Relaxed crystal structures

V2MnNi (Fm-3m), relaxed in r2SCAN:
{"group": "Fm-3m", "cell": {"a": 5.832}, "sites": [["Mn", "4a", 0, 0, 0], ["Ni", "4b", 0.5, 0.5, 0.5], ["V", "8c", 0.25, 0.25, 0.25]]}
